Relaxed structures: amorphous B41Al33Si26 oxynitride with 25% N

A learned potential made each cell by melting and quenching, and DFT then relaxed it at 0 K.

A cell of the glass, with its volume free (Al14B17N15O46Si11), relaxed in r2SCAN+rVV10:
103
Lattice="10.5683 0 0 0 10.5683 0 0 0 10.5683" pbc="T T T"
Si 10.255 8.685 0.014
Si 3.769 0.433 0.065
Al 7.249 0.934 0.108
O 6.506 2.459 0.115
N 3.938 7.322 0.084
O 7.618 4.874 0.244
B 10.078 0.791 0.58
O 9.001 7.798 0.619
O 2.857 9.792 0.564
Al 5.083 3.029 0.809
Al 8.833 3.471 0.772
N 8.939 1.548 1.041
O 10.258 10.024 0.954
N 6.005 6.7 1.294
O 4.271 1.305 1.41
O 10.357 4.137 1.389
O 6.836 0.094 1.665
B 1.01 4.47 1.82
Al 6.836 5.201 1.885
Al 4.413 7.205 1.907
O 2.166 3.855 1.953
O 5.228 4.159 2.123
Si 8.52 7.663 2.184
O 0.975 5.902 2.329
O 7.811 3.708 2.387
Al 8.166 0.943 2.584
O 3.287 6.08 2.747
O 8.414 6.083 2.676
B 2.067 6.713 2.66
N 4.341 8.731 2.8
Al 5.907 9.572 2.814
O 10.043 7.809 2.868
N 1.895 8.122 2.926
Al 3.615 4.194 2.963
B 3.013 9.131 3.008
Si 3.85 1.047 3.096
N 7.455 8.563 3.11
O 2.69 10.488 3.206
Al 10.083 5.893 3.432
B 0.57 8.507 3.386
O 3.58 2.503 3.56
B 7.34 3.216 3.581
O 8.992 10.371 3.706
O 5.21 0.449 3.836
O 7.49 1.914 3.881
B 7.895 9.467 4.1
O 0.074 4.428 4.327
O 6.605 4.094 4.371
N 0.425 9.335 4.52
B 10.21 10.505 4.519
N 4.264 4.513 4.856
O 0.117 6.713 5.033
B 5.46 3.735 5.065
O 7.072 9.831 5.082
O 10.45 1.058 5.166
Al 6.024 0.598 5.518
B 3.22 4.765 5.61
Si 0.396 5.195 5.728
N 5.521 2.559 5.947
Al 0.52 8.238 5.968
O 2.581 1.708 6.12
N 2.153 5.324 6.221
Al 1.022 1.025 6.493
O 7.31 1.272 6.82
Si 4.033 1.878 6.776
B 6.744 2.557 6.848
O 6.894 6.647 6.779
N 9.781 5.06 6.874
B 2.818 6.562 6.885
N 2.006 7.705 6.903
N 4.765 0.349 6.986
O 9.581 7.975 7.05
O 1.175 9.866 7.073
Al 8.595 6.461 7.15
O 8.82 10.153 7.199
O 4.155 6.45 7.271
O 7.318 3.542 7.492
B 2.15 8.966 7.547
O 0.166 1.937 7.716
B 7.992 0.493 7.79
Si 5.665 6.951 7.793
B 9.38 9.107 7.849
O 3.863 3.072 7.878
O 5.658 8.58 7.967
Al 8.865 4.108 8.079
Si 4.659 9.815 8.261
N 3.077 9.208 8.622
O 8.343 5.712 8.787
O 7.76 0.548 9.084
O 9.705 9.114 9.136
Si 0.321 2.49 9.2
Si 3.109 3.083 9.309
O 1.556 3.544 9.276
N 6.047 6.307 9.378
O 9.478 3.3 9.524
O 3.03 1.49 9.691
B 7.301 5.655 9.691
O 5.082 10.472 9.784
Si 2.78 8.433 10.165
O 0.435 1.305 10.293
O 3.99 3.858 10.356
O 1.167 8.019 10.37
B 5.316 6.769 10.559

A cell of the glass, with its volume free (Al14B17N15O44Si10), relaxed in r2SCAN+rVV10:
100
Lattice="10.9183 0 0 0 10.9183 0 0 0 10.9183" pbc="T T T"
O 1.38 0.462 0.002
Al 3.709 5.063 0.119
O 7.192 2.644 0.217
B 3.263 7.764 0.182
O 9.996 1.004 0.31
O 8.632 4.831 0.468
N 4.212 6.754 0.478
O 3.193 9.007 0.699
O 0.626 6.433 0.787
Al 1.97 10.154 1.049
O 5.132 1.105 1.095
O 6.457 6.275 1.303
O 4.112 4.057 1.408
B 5.21 6.742 1.544
O 9.227 6.967 1.566
O 0.54 9.262 1.785
Al 7.951 5.698 1.891
Al 10.841 7.564 1.988
O 2.871 0.258 2.257
Si 4.436 0.714 2.463
O 4.882 7.111 2.835
Al 3.599 3.762 3.003
N 1.824 3.324 3.275
O 8.013 4.662 3.281
O 5.305 10.528 3.267
O 4.056 2.012 3.383
Al 2.189 1.535 3.518
Al 0.09 9.751 3.456
O 2.473 7.039 3.841
O 0.103 7.843 3.759
O 9.358 9.925 3.885
N 0.906 0.313 4.034
B 7.566 3.655 4.029
B 0.979 3.958 4.148
Si 4.021 6.576 4.089
B 6.249 10.522 4.247
N 4.147 4.908 4.348
O 7.123 9.482 4.378
N 8.432 2.4 4.465
B 9.705 2.675 4.722
N 6.358 3.369 4.73
N 0.707 5.295 4.771
Si 1.131 6.949 4.757
B 8.423 9.663 4.756
N 10.845 3.249 5.033
O 6.371 0.62 5.148
B 1.341 0.428 5.34
O 2.414 1.359 5.499
Si 7.054 2.025 5.519
N 4.517 7.426 5.482
Si 5.086 4.187 5.554
B 10.746 4.617 5.689
O 2.913 9.357 5.68
B 4.043 8.697 5.921
O 1.045 7.621 6.211
O 8.811 9.611 6.185
O 7.13 7.698 6.339
O 0.809 10.663 6.428
N 5.82 5.299 6.639
N 4.453 3.021 6.656
Si 5.68 7.027 6.656
N 10.03 4.958 6.807
Si 3.249 1.86 6.872
Al 1.651 9.086 7
O 4.924 9.093 6.968
Al 10.144 10.52 7.15
N 7.24 2.208 7.197
Si 7.945 8.646 7.306
O 4.066 0.586 7.457
O 9.42 1.068 7.559
B 8.444 1.95 7.91
O 2.087 2.285 7.896
B 9.468 5.154 7.926
Al 5.684 2.822 8.048
B 5.977 5.443 8.064
O 9.018 7.77 8.11
O 10.863 9.214 8.133
Si 4.152 10.026 8.107
O 7.335 9.687 8.34
O 5.759 6.784 8.358
O 2.709 9.402 8.36
B 10.245 8.08 8.66
O 6.319 4.4 8.938
O 8.91 5.257 9.098
O 8.631 2.594 9.158
O 5.191 10.052 9.348
B 6.553 10.289 9.323
Al 1.926 3.07 9.386
O 5.097 2.134 9.54
O 2.825 4.446 9.736
N 10.69 7.265 9.722
Al 7.813 4.026 10.008
N 7.097 0.317 10.217
O 2.232 7.411 10.179
O 0.589 2.615 10.334
Al 8.508 1.413 10.546
B 0.978 7.099 10.462
Si 5.984 1.532 10.73
B 0.353 1.352 10.834
Al 9.726 6.142 10.848

A cell of the glass, with its volume free (Al14B17N15O46Si11), relaxed in r2SCAN+rVV10:
103
Lattice="10.6956 0 0 0 10.6956 0 0 0 10.6956" pbc="T T T"
O 3.575 4.232 0.27
O 3.947 8.284 0.284
O 7.589 8.272 0.598
O 0.382 0.939 0.738
O 7.241 2.899 0.832
Al 7.213 1.109 0.884
Si 2.622 3.045 0.904
Al 9.69 0.019 1.119
N 9.803 4.395 1.111
N 0.74 6.758 1.23
O 1.663 9.283 1.202
O 3.786 1.902 1.306
N 9.699 8.975 1.633
B 8.416 8.308 1.692
Si 0.567 8.31 1.913
Al 0.641 5.182 2.077
O 7.404 5.523 2.124
B 4.74 1.998 2.225
N 1.728 3.655 2.247
O 8.46 0.855 2.254
O 5.79 0.981 2.357
Si 8.694 4.615 2.377
B 7.049 6.634 2.882
O 7.897 7.72 2.859
O 10.628 1.734 3.204
O 4.723 2.882 3.27
O 8.391 3.324 3.269
O 9.803 5.487 3.299
Si 9.041 1.859 3.42
Si 1.242 2.658 3.545
O 0.903 8.453 3.505
B 5.822 0.358 3.609
O 5.972 6.516 3.668
O 2.494 1.724 4.061
N 6.562 9.998 4.111
O 1.074 5.957 4.162
O 3.421 6.083 4.205
B 0.973 9.433 4.423
B 10.43 5.744 4.531
O 4.838 0.739 4.588
Si 3.959 2.214 4.553
B 7.682 9.518 4.625
O 0.729 3.493 4.793
Si 4.824 6.705 4.797
O 10.621 10.227 4.8
O 8.559 1.447 4.905
B 2.265 5.816 4.872
O 4.601 8.24 5.069
O 2.147 9.644 5.079
N 8.607 9.184 5.531
Al 5.088 9.779 5.578
N 9.882 5.608 5.829
B 9.659 10.152 5.758
O 4.045 3.076 5.856
B 9.178 1.636 6.142
O 2.255 5.324 6.143
N 5.222 5.779 6.218
O 7.612 6.832 6.215
B 2.404 10.435 6.164
Al 0.227 4.08 6.329
B 8.53 5.659 6.286
B 6.584 5.724 6.556
O 3.7 10.236 6.635
Al 3.829 4.603 6.669
N 9.617 0.444 6.827
N 9.579 2.83 6.827
O 1.687 0.604 6.882
N 7.571 4.745 6.879
O 6.277 9.459 6.917
Al 7.844 8.48 7.092
Al 0.402 1.636 7.459
O 1.24 3.271 7.549
Al 8.158 3.349 7.883
B 5.885 8.809 8.09
O 4.7 1.298 8.211
O 7.478 1.656 8.337
O 3.578 4.382 8.443
O 8.801 9.299 8.438
Al 3.748 10.561 8.408
O 4.66 8.997 8.641
Al 8.95 0.378 8.737
N 6.742 7.888 8.72
Al 1.866 3.94 9.033
O 10.596 1.253 9.124
Si 5.937 1.711 9.104
N 5.927 3.41 9.512
N 8.399 3.97 9.633
O 0.929 5.293 9.563
O 1.604 7.882 9.66
Al 8.328 8.1 9.71
O 2.619 10.288 9.657
Si 4.631 4.517 9.752
O 9.703 7.046 9.753
O 5.193 5.978 9.92
Al 5.186 7.691 9.922
N 1.72 2.568 10.238
Si 0.55 6.744 10.19
B 0.697 1.562 10.292
B 7.169 3.502 10.319
O 5.989 0.749 10.385
O 8.527 0.351 10.52
B 9.299 4.234 10.593
Si 2.52 8.94 10.555

A cell of the glass, with its volume free (Al13B16N15O43Si11), relaxed in r2SCAN+rVV10:
98
Lattice="10.7218 0 0 0 10.7218 0 0 0 10.7218" pbc="T T T"
Si 2.743 9.803 0.014
N 8.663 8.003 0.332
O 2.591 8.221 0.333
O 0.694 1.928 0.444
Al 6.904 7.584 0.411
O 9.204 0.112 0.482
Al 7.48 0.603 1.092
Si 9.042 9.336 1.3
N 4.622 4.966 1.37
B 0.951 2.584 1.548
N 2.661 10.576 1.52
N 1.857 3.719 1.761
O 5.952 7.044 1.792
O 10.509 9.177 1.93
O 7.447 1.989 2.147
B 1.407 4.927 2.094
B 4.935 6.108 2.092
N 7.621 9.768 2.12
O 3.984 1.934 2.163
B 3.268 0.854 2.44
Al 3.74 3.633 2.352
N 1.063 6.081 2.637
O 0.263 2.185 2.765
Al 0.54 7.902 2.751
B 2.448 9.926 2.789
O 2.176 8.596 3.089
O 5.098 8.953 3.08
B 5.714 7.621 3.214
B 9.96 1.91 3.453
B 7.565 2.023 3.495
N 4.59 6.577 3.465
Si 6.686 9.438 3.495
N 2.814 0.226 3.723
O 6.913 7.843 3.914
N 4.194 4.158 4.046
N 8.869 1.704 4.167
Al 3.384 7.873 4.22
B 4.829 5.359 4.314
N 10.442 7.396 4.334
O 6.492 2.269 4.36
Si 0.766 6.082 4.378
N 6.736 10.617 4.637
B 5.905 1.054 4.823
O 0.48 4.648 5.031
O 2.164 6.733 5.066
O 5.744 5.605 5.323
O 9.657 9.847 5.251
Al 8.389 0.277 5.391
Si 3.39 10.692 5.351
N 4.638 1.194 5.458
Al 4.326 3.035 5.455
O 3.624 9.066 5.465
Si 9.984 8.336 5.663
O 2.695 3.127 6.138
Al 1.272 4.068 6.449
O 8.659 7.682 6.374
O 2.308 0.292 6.555
Si 5.206 5.695 6.843
O 0.556 8.325 6.751
O 3.767 6.324 6.925
Al 2.186 7.079 6.88
O 7.936 0.648 6.989
O 5.047 3.977 7.087
O 8.479 5.127 7.103
Al 2.429 1.814 7.338
Si 8.044 6.665 7.444
O 0.802 2.635 7.503
O 1.227 5.533 7.509
O 9.213 2.952 7.594
B 6.806 0.787 7.685
N 6.334 6.614 7.733
B 9.246 4.286 7.833
B 10.276 2.179 7.99
O 6.004 10.436 8.024
O 6.41 2.045 8.107
Si 5.092 2.888 8.404
O 2.283 7.99 8.413
Al 0.88 9.068 8.396
O 3.685 2.132 8.463
O 10.222 1.085 8.731
O 10.13 4.713 8.81
B 0.55 5.454 8.791
O 8.671 7.016 8.885
B 6.088 7.122 9.074
O 10.152 8.839 9.302
Si 5.608 10.005 9.534
O 3.842 5.889 9.666
B 9.209 7.958 9.727
N 5.986 8.348 9.731
O 5.341 3.698 9.772
O 4.014 10.168 9.825
O 1.426 10.279 9.764
O 1.045 6.042 9.875
Al 2.529 6.984 9.852
O 6.343 6.08 10.17
Al 10.703 0.567 10.303
Si 4.995 5.109 10.442
O 6.387 0.265 10.552

A cell of the glass, with its volume free (Al13B17N14O44Si10), relaxed in r2SCAN+rVV10:
98
Lattice="10.3826 0 0 0 10.3826 0 0 0 10.3826" pbc="T T T"
B 0.989 3.258 0.226
B 7.544 1.158 0.298
Al 2.534 5.874 0.367
O 0.839 6.57 0.402
N 4.068 6.941 0.449
B 7.04 9.081 0.527
O 6.042 1.604 0.589
O 0.276 2.228 0.881
O 2.559 0.372 1.098
O 1.8 4.206 1.129
O 9.1 5.694 1.12
N 3.972 3.259 1.22
O 6.568 4.088 1.339
O 8.275 1.208 1.575
Si 5.605 2.84 1.674
B 4.154 6.844 1.839
B 2.841 3.718 1.977
Al 8.068 4.548 1.982
N 6.967 9.162 1.996
O 4.353 9.573 1.995
Si 9.706 1.936 2.106
Al 10.284 6.826 2.051
B 3.285 0.039 2.168
O 2.965 6.214 2.259
O 9.407 8.277 2.32
O 5.13 7.198 2.727
Al 6.993 0.54 2.763
O 9.139 3.333 2.762
Si 5.486 8.779 2.858
B 8.238 8.664 2.98
N 5.959 2.029 3.103
N 10.376 0.939 3.254
O 2.623 3.963 3.307
O 0.761 6.069 3.373
O 3.007 0.517 3.456
O 7.86 5.163 3.583
Si 2.282 5.562 3.667
N 8.236 10.037 3.884
O 7.741 7.706 3.969
B 9.543 0.216 4.163
N 5.778 9.712 4.262
Al 1.416 0.733 4.383
O 4.942 3.955 4.64
O 3.388 8.554 4.589
Si 5.97 2.709 4.657
Al 8.871 3.974 4.671
Si 7.569 6.299 4.705
B 7.091 9.879 4.858
N 3.178 6.1 5.006
Al 4.049 10.194 5.049
O 7.476 3.014 5.144
O 0.045 3.485 5.264
O 10.186 0.037 5.361
B 2.972 7.571 5.438
Si 4.628 5.279 5.546
N 6.099 6.17 5.506
O 5.445 1.508 5.719
O 8.779 5.749 5.711
O 2.386 0.473 5.778
N 7.344 10.307 6.191
B 6.512 1.009 6.529
B 0.144 3.654 6.637
B 6.216 7.139 6.584
O 2.349 7.918 6.609
O 5.069 7.848 6.745
Al 9.101 9.779 6.711
O 9.831 8.261 6.889
O 4.176 9.94 6.992
O 4.473 4.733 7.066
Al 2.351 9.618 7.052
N 1.307 4.22 7.226
Al 8.978 6.822 7.207
O 7.343 7.454 7.209
O 9.414 3.308 7.384
B 4.728 8.842 7.584
O 6.802 1.748 7.672
N 9.535 0.495 8.138
B 2.156 4.575 8.089
Al 8.611 2.047 8.171
B 4.662 4.992 8.43
B 0.381 0.175 8.476
N 1.661 10.207 8.645
O 5.434 6.11 8.759
O 9.313 6.173 8.784
O 4.707 8.725 8.933
N 3.101 4.841 9.131
Al 5.937 2.131 9.178
O 5.18 3.749 9.188
O 4.13 1.645 9.27
Si 5.256 7.381 9.727
Al 2.62 0.805 9.829
O 7.859 2.197 9.758
O 2.046 2.554 9.824
Si 3.639 3.222 9.829
O 0.14 4.122 9.874
Si 9.994 5.615 10.066
O 7.406 10.189 10.183
O 6.677 7.895 10.326

A cell of the glass, with its volume free (Al13B16N15O43Si11), relaxed in r2SCAN+rVV10:
98
Lattice="10.3239 0 0 0 10.3239 0 0 0 10.3239" pbc="T T T"
B 6.125 9.829 0.197
O 0.699 9.219 0.34
B 1.252 1.284 0.782
Al 8.732 2.309 0.929
O 1.576 4.269 0.866
O 4.619 1.355 1.139
B 5.208 2.618 1.094
B 1.739 9.381 1.239
O 6.03 9.144 1.256
O 7.977 0.775 1.422
O 0.089 1.758 1.374
O 5.933 6.28 1.398
N 2.095 0.408 1.579
O 2.312 8.302 1.851
O 9.478 5.455 1.958
O 5.934 3.078 2.114
B 1.787 4.421 2.168
Si 3.563 0.884 2.316
B 9.418 6.77 2.437
O 8.188 7.359 2.388
B 7.964 0.557 2.731
N 8.728 3.232 2.658
Si 6.749 6.593 2.733
O 2.607 5.3 2.752
B 9.212 4.559 2.952
Al 5.699 9.364 2.96
O 1.136 3.499 3.137
Al 10.221 2.112 3.159
O 3.476 2.202 3.2
N 0.165 7.198 3.264
N 4.009 9.87 3.256
Al 7.004 3.517 3.377
Si 2.775 8.705 3.387
O 6.83 0.296 3.478
O 9.036 0.77 3.634
O 6.839 5.233 3.583
O 6.184 7.845 3.746
N 1.269 9.323 4.124
B 0.31 8.254 4.243
Al 2.315 2.776 4.276
O 9.33 4.96 4.312
Al 2.736 5.761 4.413
N 3.379 7.475 4.405
O 1.086 1.464 4.505
Si 10.296 6.205 4.725
B 1.065 0.121 5.004
O 7.035 2.576 4.984
O 3.253 4.123 5.047
Al 7.909 0.726 5.129
O 1.288 5.628 5.38
O 10.055 7.723 5.441
Al 6.591 8.122 5.595
O 7.581 9.483 5.726
B 4.281 3.607 5.771
O 4.119 2.226 5.928
O 6.406 6.447 5.997
Si 3.728 7.848 6.016
N 5.39 4.296 6.3
O 8.859 1.484 6.405
B 5.332 5.765 6.406
O 5.051 8.825 6.38
N 0.709 10.188 6.366
Si 6.781 3.295 6.456
O 2.438 8.524 6.7
N 4.038 6.366 6.812
B 1.249 9.044 6.988
B 4.617 1.72 7.111
Si 10.146 1.075 7.249
O 7.959 3.926 7.306
O 5.995 2.034 7.396
O 0.974 2.202 7.378
O 3.812 1.158 7.997
O 9.619 6.582 8.027
O 6.988 7.85 8.091
O 0.651 8.467 8.168
Al 5.548 8.856 8.232
B 0.6 6.938 8.268
Al 2.318 1.991 8.45
Si 3.51 6.591 8.511
O 9.718 0.303 8.666
N 1.765 6.274 8.676
Si 8.187 7.029 8.817
O 2.86 3.606 8.927
Si 8.477 4.115 8.914
O 4.123 8.065 8.88
O 10.075 4.184 9.095
Al 6.387 1.885 9.233
N 6.11 0.022 9.294
N 4.365 5.436 9.41
N 7.629 5.545 9.441
Si 10.051 9.24 9.404
B 4.094 4.066 9.466
Al 1.362 4.629 9.512
N 7.947 2.698 9.695
O 1.531 1.505 9.849
O 8.857 8.232 9.769
N 5.229 3.3 10.092
Al 5.983 5.297 10.285
